Relaxed surfaces of Mg3BO3F3 (P63/m)

Miller indices refer to the conventional cell with roughly a = 8.8 Å, c = 3.1 Å. A slab's termination, or an adsorbate's site, needn't be the most stable one. Unless it was free, the lattice is the bulk crystal's, which may come from another functional.

A (10-10) slab (4 B, 12 F, 12 Mg and 12 O atoms), relaxed in r2SCAN:
40
Lattice="3.0881 0 0 0 8.8064 0 0 0 30.9448" pbc="T T F"
F 0.772 7.118 6.991
Mg 2.316 7.578 8.028
O 0.772 8.561 9.062
F 2.316 6.087 9.382
F 0.772 3.784 10.03
B 0.772 8.782 10.383
Mg 2.316 2.606 10.517
Mg 0.772 5.756 10.568
O 0.772 1.297 10.886
O 0.772 7.729 11.304
O 2.316 5.417 12.001
O 2.316 3.073 12.479
Mg 2.316 7.422 12.651
Mg 0.772 1.699 12.939
B 2.316 4.388 12.923
F 2.316 0.496 13.214
F 0.772 7.058 13.857
O 2.316 4.641 14.284
F 0.772 2.245 14.802
Mg 0.772 5.701 15.237
Mg 2.316 3.105 15.707
F 2.316 6.561 16.143
O 0.772 4.165 16.661
F 2.316 1.748 17.088
F 0.772 8.31 17.731
B 0.772 4.419 18.022
Mg 2.316 7.107 18.005
Mg 0.772 1.384 18.294
O 0.772 5.733 18.465
O 0.772 3.389 18.944
O 2.316 1.077 19.641
O 2.316 7.509 20.059
Mg 2.316 3.05 20.377
Mg 0.772 6.2 20.427
B 2.316 0.024 20.561
F 2.316 5.022 20.915
F 0.772 2.72 21.563
O 2.316 0.245 21.882
Mg 0.772 1.228 22.917
F 2.316 1.688 23.954

A (10-11) slab (8 B, 24 F, 24 Mg and 24 O atoms), relaxed in r2SCAN:
80
Lattice="8.8064 0 0 4.4032 8.2281 0 0 0 26.6859" pbc="T T F"
F 2.297 0.066 7.187
F 1.893 2.936 7.685
Mg 6.138 6.751 8.089
Mg 3.031 1.54 8.271
O 5.665 4.939 8.627
O 3.306 5.24 8.577
Mg 10.262 4.464 8.75
O 4.628 0.404 8.844
F 8.396 4.237 8.845
B 4.399 4.43 8.787
O 4.218 3.108 9.245
F 4.855 7.651 9.216
B 8.831 7.352 9.282
O 7.526 6.889 9.497
Mg 11.853 6.975 9.5
O 9.896 6.508 9.568
Mg 5.619 1.778 9.895
F 2.225 1.394 10.066
Mg 7.113 4.912 10.1
F 7.081 0.546 10.311
F 10.537 4.077 10.657
Mg 6.16 7.871 10.787
F 6.56 3.207 10.894
Mg 3.124 2.824 11.111
O 12.14 6.37 11.404
O 5.7 5.986 11.485
Mg 10.132 5.771 11.576
O 4.636 1.521 11.674
F 8.263 5.285 11.735
B 4.412 5.539 11.687
F 0.521 0.495 12.078
Mg 7.447 0.027 12.248
B 4.399 0.247 12.165
O 4.177 4.27 12.181
O 7.507 8.036 12.351
O 9.87 7.65 12.468
Mg 5.721 2.989 12.709
F 2.249 2.548 12.888
Mg 7.061 6.13 13.063
F 7.101 1.712 13.221
F 10.511 5.242 13.465
Mg 1.745 0.824 13.623
F 6.557 4.406 13.798
Mg 3.086 3.965 13.976
O 12.146 7.532 14.218
O 5.702 7.146 14.335
Mg 10.166 6.927 14.438
O 4.629 2.684 14.504
B 4.407 6.707 14.52
F 8.285 6.459 14.608
B 4.394 1.415 14.999
F 9.35 1.669 14.951
O 4.171 5.433 15.012
Mg 7.481 1.183 15.109
O 3.107 0.968 15.201
O 5.473 0.584 15.281
Mg 5.683 4.13 15.575
F 2.247 3.747 15.791
Mg 7.05 7.311 15.899
F 7.076 2.877 16.029
F 10.532 6.408 16.375
Mg 1.693 2.042 16.586
F 6.581 5.56 16.62
Mg 3.187 5.176 16.791
O 7.716 0.446 17.118
O 1.281 0.065 17.189
Mg 10.163 8.207 17.186
O 4.588 3.846 17.441
B 4.378 7.83 17.404
F 8.354 7.531 17.469
F 9.217 2.718 17.841
O 4.179 6.55 17.842
B 4.407 2.524 17.899
Mg 7.351 2.49 17.936
O 5.501 1.714 18.109
O 3.142 2.015 18.059
Mg 5.775 5.414 18.415
Mg 2.668 0.203 18.597
F 6.913 4.018 19.001
F 6.51 6.888 19.499

A (21-30) slab (8 B, 24 F, 24 Mg and 24 O atoms), relaxed in r2SCAN:
80
Lattice="3.0881 0 0 0 23.2996 0 0 0 29.7115" pbc="T T F"
F 0.772 17.252 7.237
F 2.316 8.797 7.47
Mg 0.772 9.59 8.283
Mg 2.316 16.982 8.327
F 2.316 14.94 8.43
O 2.316 10.862 8.919
Mg 0.772 14.06 9.327
O 0.772 17.097 9.755
F 0.772 8.659 10.071
B 2.316 11.525 10.082
O 2.316 12.933 10.114
F 2.316 0.923 10.2
B 0.772 16.501 10.957
Mg 0.772 1.622 11.103
O 0.772 15.111 11.064
Mg 2.316 8.768 11.289
O 2.316 10.847 11.309
F 2.316 6.774 11.497
O 2.316 2.831 11.859
Mg 2.316 13.988 11.91
O 0.772 17.248 12.153
Mg 0.772 5.863 12.385
F 0.772 12.966 12.594
Mg 0.772 11.024 12.674
Mg 2.316 18.472 12.71
F 0.772 0.564 12.781
O 0.772 8.928 12.776
B 2.316 3.397 13.077
F 0.772 19.695 13.059
O 2.316 4.803 13.182
F 2.316 15.134 13.483
F 2.316 11.113 13.926
Mg 2.316 0.598 14.035
B 0.772 8.316 14.011
Mg 0.772 16.236 14.009
O 0.772 6.937 14.111
F 2.316 21.887 14.055
O 2.316 2.669 14.255
O 2.316 17.576 14.526
Mg 0.772 20.855 14.707
Mg 2.316 5.773 15.005
O 0.772 9.052 15.186
O 0.772 0.66 15.457
O 2.316 19.691 15.6
Mg 0.772 2.73 15.677
F 0.772 4.741 15.657
Mg 2.316 10.392 15.703
B 2.316 18.312 15.701
F 0.772 15.515 15.786
F 0.772 11.494 16.229
O 0.772 21.825 16.529
B 0.772 23.231 16.635
F 2.316 6.933 16.652
F 2.316 2.765 16.93
O 2.316 17.7 16.935
Mg 0.772 8.156 17.001
Mg 2.316 15.605 17.038
F 2.316 13.662 17.117
Mg 2.316 20.765 17.327
O 2.316 9.38 17.559
Mg 0.772 12.64 17.801
O 0.772 0.497 17.853
F 0.772 19.854 18.214
O 0.772 15.781 18.403
Mg 0.772 17.86 18.423
Mg 2.316 1.706 18.609
O 2.316 11.517 18.647
B 2.316 10.127 18.755
F 0.772 2.405 19.511
O 0.772 13.695 19.598
B 0.772 15.103 19.629
F 2.316 17.969 19.64
O 2.316 9.531 19.956
Mg 2.316 12.568 20.385
O 0.772 15.766 20.793
F 0.772 11.688 21.282
Mg 0.772 9.646 21.385
Mg 2.316 17.038 21.429
F 0.772 17.831 22.242
F 2.316 9.376 22.475

A (11-20) slab (6 B, 18 F, 18 Mg and 18 O atoms), relaxed in r2SCAN:
60
Lattice="3.0881 0 0 0 15.2532 0 0 0 30.8746" pbc="T T F"
F 0.772 10.285 7.284
Mg 2.316 10.199 8.404
F 2.316 8.203 8.843
F 2.316 1.975 8.907
Mg 0.772 2.906 9.576
O 0.772 10.546 9.793
Mg 0.772 7.484 9.874
O 2.316 4.264 9.981
O 2.316 6.499 10.833
B 2.316 5.104 11.026
B 0.772 10.16 11.078
O 0.772 8.807 11.416
F 0.772 2.268 11.478
O 0.772 11.099 12.13
O 2.316 4.631 12.343
Mg 2.316 7.837 12.437
Mg 2.316 12.399 12.481
F 0.772 13.658 12.646
Mg 2.316 2.571 12.674
F 2.316 0.676 13.25
F 0.772 6.933 13.277
Mg 0.772 5.023 13.664
F 2.316 9.243 13.785
O 0.772 2.974 14.096
Mg 0.772 10.417 14.128
Mg 0.772 15.04 14.116
O 2.316 11.833 14.418
F 2.316 5.299 14.887
O 2.316 14.087 15.19
B 0.772 2.523 15.395
B 2.316 12.73 15.48
O 0.772 1.166 15.685
F 0.772 9.954 15.988
O 0.772 3.42 16.456
Mg 2.316 4.836 16.747
Mg 2.316 0.213 16.759
O 2.316 12.279 16.778
F 0.772 6.011 17.089
Mg 2.316 10.23 17.211
F 2.316 8.32 17.597
F 0.772 14.577 17.625
F 2.316 1.595 18.228
Mg 0.772 12.682 18.201
Mg 0.772 2.854 18.394
Mg 0.772 7.416 18.438
O 0.772 10.623 18.531
O 2.316 4.154 18.745
F 2.316 12.985 19.397
O 2.316 6.446 19.459
B 2.316 5.093 19.797
B 0.772 10.149 19.848
O 0.772 8.754 20.042
O 0.772 10.989 20.893
Mg 2.316 7.769 21
O 2.316 4.707 21.081
Mg 2.316 12.347 21.299
F 0.772 7.05 22.031
F 0.772 13.278 21.967
Mg 0.772 5.055 22.47
F 2.316 4.968 23.591

A (11-21) slab (10 B, 30 F, 30 Mg and 30 O atoms), relaxed in r2SCAN:
100
Lattice="9.3322 0 0 -3.1332 8.7905 0 0 0 26.9173" pbc="T T F"
O -1.069 5.528 7.294
F 4.068 1.545 7.443
F -1.344 8.68 7.568
F 4.002 4.386 7.724
B 7.025 5.426 7.805
O 6.053 6.406 7.783
Mg 5.18 2.915 8.11
Mg 6.305 8.281 8.316
O 6.701 1.523 8.377
Mg 0.424 5.701 8.394
O 6.706 4.232 8.532
Mg 4.228 6.087 8.51
Mg 3.341 0.232 8.564
Mg 8.101 2.81 8.878
F 2.236 6.182 8.908
B 6.455 0.333 8.979
F 0.121 1.415 9.029
O 4.311 8.131 9.059
F 0.243 4.1 9.391
O 5.207 0.111 9.591
O -0.122 7.16 9.676
F 2.778 1.278 10.086
F 4.895 3.034 10.075
O -2.339 7.887 10.225
F 4.884 5.807 10.345
B -1.345 6.936 10.308
Mg 6.232 4.406 10.558
Mg 1.677 7.251 10.703
Mg 0.993 1.08 10.817
O 7.695 2.947 10.891
O -1.552 5.772 11.025
Mg 5.093 7.652 11.025
Mg 4.471 1.459 11.098
Mg -0.128 4.286 11.347
B 7.461 1.779 11.587
F 1.176 2.879 11.627
O 8.461 0.828 11.687
F 1.222 5.678 11.797
F 3.312 7.516 11.793
O 6.238 1.568 12.188
O 0.896 8.55 12.203
F 5.956 4.479 12.54
F 3.825 2.632 12.579
O 1.806 0.517 12.697
F 5.949 7.261 12.8
B -0.33 8.357 12.813
Mg -2.079 5.847 13.111
Mg 2.688 8.664 13.303
Mg 2.051 2.501 13.357
O -0.602 4.391 13.367
O -0.555 7.202 13.55
Mg -0.075 0.301 13.561
Mg 5.487 2.929 13.615
Mg 0.922 5.746 13.806
B -0.827 3.236 14.105
F 2.226 4.332 14.117
O 0.17 2.285 14.221
F 7.484 0.171 14.338
F 2.219 7.114 14.377
O 5.07 1.234 14.73
O 7.279 3.042 14.714
F 4.863 4.077 15.124
F 6.953 5.915 15.121
O 2.847 1.974 15.23
B 3.847 1.024 15.33
F -2.333 8.713 15.29
Mg -1.03 7.307 15.57
Mg 6.837 1.344 15.819
Mg 3.082 3.941 15.893
O 0.395 5.821 15.892
O 0.48 8.646 16.026
Mg 0.983 1.722 16.1
Mg 6.498 4.342 16.214
Mg 1.943 7.187 16.359
B 0.188 4.657 16.609
F 3.292 5.786 16.572
O 1.182 3.706 16.692
F 8.53 1.524 16.831
F 3.28 8.559 16.842
O -1.035 4.433 17.241
O 6.102 2.692 17.327
F -1.4 7.492 17.526
F 1.855 1.387 17.889
B 4.854 2.469 17.939
O 3.864 3.462 17.858
F 5.939 5.411 18.01
Mg 0.074 8.782 18.039
Mg 7.967 2.571 18.353
Mg 3.947 5.506 18.408
O 1.469 7.361 18.386
O 4.608 1.279 18.54
Mg -1.581 5.892 18.524
Mg 1.871 3.312 18.602
Mg 2.995 8.678 18.808
O 2.122 5.187 19.134
B 1.15 6.167 19.113
F 4.174 7.206 19.193
F 0.187 2.913 19.349
F 7.24 1.257 19.475
O -0.088 6.065 19.623
